Relaxed crystal structures

BaCu2Si2O7 (Pnma), relaxed in r2SCAN:
{"group": "Pnma", "cell": {"a": 6.852, "b": 13.147, "c": 6.939}, "sites": [["Ba", "4c", 0.9892, 0.25, 0.4606], ["Cu", "8d", 0.2759, -0.0036, 0.7881], ["Si", "8d", 0.0002, 0.1341, 0.9774], ["O", "4c", 0.0955, 0.25, 0.9898], ["O", "8d", 0.8305, 0.1331, 0.1405], ["O", "8d", 0.927, 0.1163, 0.7589], ["O", "8d", 0.1819, 0.0576, 0.0294]]}

CaVSiO5 (P21/c), relaxed in r2SCAN:
{"group": "P2_1/a", "cell": {"a": 6.984, "b": 8.664, "c": 6.529, "beta": 113.86}, "sites": [["Ca", "4e", 0.2395, 0.4161, 0.2477], ["V", "4e", 0.5192, 0.2567, 0.7479], ["Si", "4e", 0.7473, 0.4336, 0.2494], ["O", "4e", 0.7516, 0.3159, 0.7539], ["O", "4e", 0.9063, 0.3147, 0.4345], ["O", "4e", 0.0854, 0.182, 0.0619], ["O", "4e", 0.3826, 0.4601, 0.643], ["O", "4e", 0.6169, 0.0399, 0.8517]]}

CsFeSiO4 (Pmc21), relaxed in r2SCAN:
{"group": "Pmc2_1", "cell": {"a": 9.441, "b": 9.426, "c": 5.38}, "sites": [["Cs", "2a", 0, 0.2981, 0.82], ["Cs", "2b", 0.5, 0.1818, 0.7945], ["Fe", "4c", 0.1824, 0.0988, 0.3429], ["Si", "4c", 0.3317, 0.4226, 0.2775], ["O", "4c", 0.2245, 0.0608, 0.6664], ["O", "4c", 0.303, 0.2582, 0.2512], ["O", "4c", 0.2659, 0.4893, 0.5373], ["O", "2a", 0, 0.1601, 0.3083], ["O", "2b", 0.5, 0.4597, 0.2827]]}

CsFeSiO4 (Pmc21), relaxed in HSE06:
{"group": "Pmc2_1", "cell": {"a": 9.477, "b": 9.534, "c": 5.4}, "sites": [["Cs", "2a", 0, 0.2938, 0.82], ["Cs", "2b", 0.5, 0.1796, 0.8039], ["Fe", "4c", 0.1835, 0.099, 0.3412], ["Si", "4c", 0.3317, 0.4226, 0.2762], ["O", "4c", 0.229, 0.0571, 0.6612], ["O", "4c", 0.2988, 0.2609, 0.2545], ["O", "4c", 0.268, 0.4918, 0.5338], ["O", "2a", 0, 0.1567, 0.3088], ["O", "2b", 0.5, 0.4551, 0.2797]]}

BaTcSiO5 (Pnnm), relaxed in r2SCAN:
{"group": "Pnnm", "cell": {"a": 8.997, "b": 12.274, "c": 7.888}, "sites": [["Ba", "4g", 0.0949, 0.1608, 0], ["Ba", "4g", 0.109, 0.1472, 0.5], ["Tc", "8h", 0.2044, 0.9298, 0.249], ["Si", "8h", 0.5685, 0.842, 0.2073], ["O", "8h", 0.403, 0.8583, 0.2763], ["O", "8h", 0.2965, 0.0807, 0.2663], ["O", "8h", 0.1083, 0.7809, 0.2315], ["O", "4e", 0, 0, 0.2355], ["O", "4g", 0.1772, 0.9286, 0.5], ["O", "4g", 0.2137, 0.9345, 0], ["O", "4g", 0.5703, 0.8412, 0]]}

CsFeSiO4 (C2), relaxed in r2SCAN:
{"group": "C2", "cell": {"a": 29.977, "b": 5.4, "c": 13.605, "beta": 117.45}, "sites": [["Cs", "4c", 0.9499, 0.8534, 0.8132], ["Cs", "4c", 0.7961, 0.2857, 0.9296], ["Cs", "4c", 0.7934, 0.82, 0.4463], ["Cs", "4c", 0.9536, 0.3157, 0.2491], ["Fe", "4c", 0.9401, 0.3455, 0.9715], ["Fe", "4c", 0.8484, 0.3404, 0.6964], ["Fe", "4c", 0.8939, 0.8269, 0.0228], ["Fe", "4c", 0.7989, 0.8125, 0.7511], ["Si", "4c", 0.9031, 0.2881, 0.5225], ["Si", "4c", 0.8214, 0.2912, 0.2716], ["Si", "4c", 0.9444, 0.7892, 0.492], ["Si", "4c", 0.8612, 0.7913, 0.2325], ["O", "4c", 0.9487, 0.6477, 0.0412], ["O", "4c", 0.8103, 0.6208, 0.6549], ["O", "4c", 0.9053, 0.1583, 0.0271], ["O", "4c", 0.8056, 0.1252, 0.7125], ["O", "4c", 0.9071, 0.3701, 0.8202], ["O", "4c", 0.8339, 0.7598, 0.9007], ["O", "2a", 0, 0.2021, 0], ["O", "4c", 0.8687, 0.2645, 0.5807], ["O", "4c", 0.8909, 0.774, 0.1629], ["O", "4c", 0.7281, 0.7764, 0.7162], ["O", "2b", 0, 0.7707, 0.5], ["O", "4c", 0.9377, 0.5455, 0.5554], ["O", "4c", 0.8243, 0.5493, 0.2097], ["O", "4c", 0.9421, 0.0465, 0.5527], ["O", "4c", 0.8275, 0.0461, 0.2058], ["O", "4c", 0.8727, 0.2919, 0.3888], ["O", "4c", 0.9015, 0.792, 0.3654]]}

CsFeSiO4 (P63), relaxed in r2SCAN:
{"group": "P6_3", "cell": {"a": 5.521, "c": 9.111}, "sites": [["Cs", "2a", 0, 0, 0.25], ["Fe", "2b", "1/3", "2/3", 0.0596], ["Si", "2b", "1/3", "2/3", 0.4426], ["O", "2b", "1/3", "2/3", 0.264], ["O", "6c", 0.5976, 0.5718, 0.9997]]}

RbFeSiO4 (C2), relaxed in r2SCAN:
{"group": "C2", "cell": {"a": 29.322, "b": 5.373, "c": 13.243, "beta": 118.01}, "sites": [["Rb", "4c", 0.9492, 0.8534, 0.8212], ["Rb", "4c", 0.7978, 0.2883, 0.9262], ["Rb", "4c", 0.791, 0.8453, 0.4463], ["Rb", "4c", 0.9556, 0.3248, 0.2442], ["Fe", "4c", 0.9403, 0.3477, 0.97], ["Fe", "4c", 0.8467, 0.348, 0.692], ["Fe", "4c", 0.8947, 0.8306, 0.0264], ["Fe", "4c", 0.7972, 0.8218, 0.7497], ["Si", "4c", 0.9043, 0.285, 0.5254], ["Si", "4c", 0.8232, 0.2909, 0.2704], ["Si", "4c", 0.9451, 0.7867, 0.5008], ["Si", "4c", 0.8619, 0.7914, 0.2345], ["O", "4c", 0.9505, 0.6539, 0.0408], ["O", "4c", 0.8106, 0.6395, 0.6503], ["O", "4c", 0.9034, 0.1658, 0.0258], ["O", "4c", 0.803, 0.1444, 0.717], ["O", "4c", 0.9094, 0.3749, 0.8139], ["O", "4c", 0.8316, 0.7581, 0.9041], ["O", "2a", 0, 0.1876, 0], ["O", "4c", 0.8637, 0.2508, 0.5703], ["O", "4c", 0.8982, 0.7726, 0.177], ["O", "4c", 0.7245, 0.77, 0.7066], ["O", "2b", 0, 0.7596, 0.5], ["O", "4c", 0.9395, 0.5441, 0.5691], ["O", "4c", 0.8228, 0.55, 0.2028], ["O", "4c", 0.9459, 0.0468, 0.5658], ["O", "4c", 0.8269, 0.0471, 0.1983], ["O", "4c", 0.8787, 0.2938, 0.387], ["O", "4c", 0.8971, 0.7939, 0.3743]]}

RbFeSiO4 (P312), relaxed in r2SCAN:
{"group": "P312", "cell": {"a": 5.378, "c": 8.968}, "sites": [["Rb", "1a", 0, 0, 0], ["Rb", "1b", 0, 0, 0.5], ["Fe", "2h", "1/3", "2/3", 0.2012], ["Si", "2i", "2/3", "1/3", 0.3166], ["O", "1c", "1/3", "2/3", 0], ["O", "1f", "2/3", "1/3", 0.5], ["O", "6l", 0.6279, 0.5998, 0.2633]]}

RbFeSiO4 (Cm), relaxed in r2SCAN:
{"group": "Im", "cell": {"a": 5.468, "b": 8.779, "c": 9.331, "beta": 89.24}, "sites": [["Rb", "2a", 0, 0, 0], ["Rb", "2a", -0.0405, 0.5, 0.0942], ["Fe", "4b", -0.0169, 0.1989, 0.3812], ["Si", "4b", -0.0118, 0.3201, 0.7105], ["O", "2a", 0.9779, 0, 0.4268], ["O", "2a", 0.9916, 0.5, 0.7581], ["O", "4b", 0.0722, 0.3088, 0.544], ["O", "4b", 0.1803, 0.2313, 0.8126], ["O", "4b", 0.7128, 0.255, 0.7343]]}

CsFeSiO4 (Imm2), relaxed in r2SCAN:
{"group": "Imm2", "cell": {"a": 5.635, "b": 8.909, "c": 9.605}, "sites": [["Cs", "2a", 0, 0, 0], ["Cs", "2b", 0, 0.5, 0.1138], ["Fe", "4d", 0, 0.1964, 0.4002], ["Si", "4d", 0, 0.3226, 0.7297], ["O", "2a", 0, 0, 0.4421], ["O", "2b", 0, 0.5, 0.7749], ["O", "4d", 0, 0.3126, 0.5619], ["O", "8e", 0.2343, 0.2436, 0.7954]]}
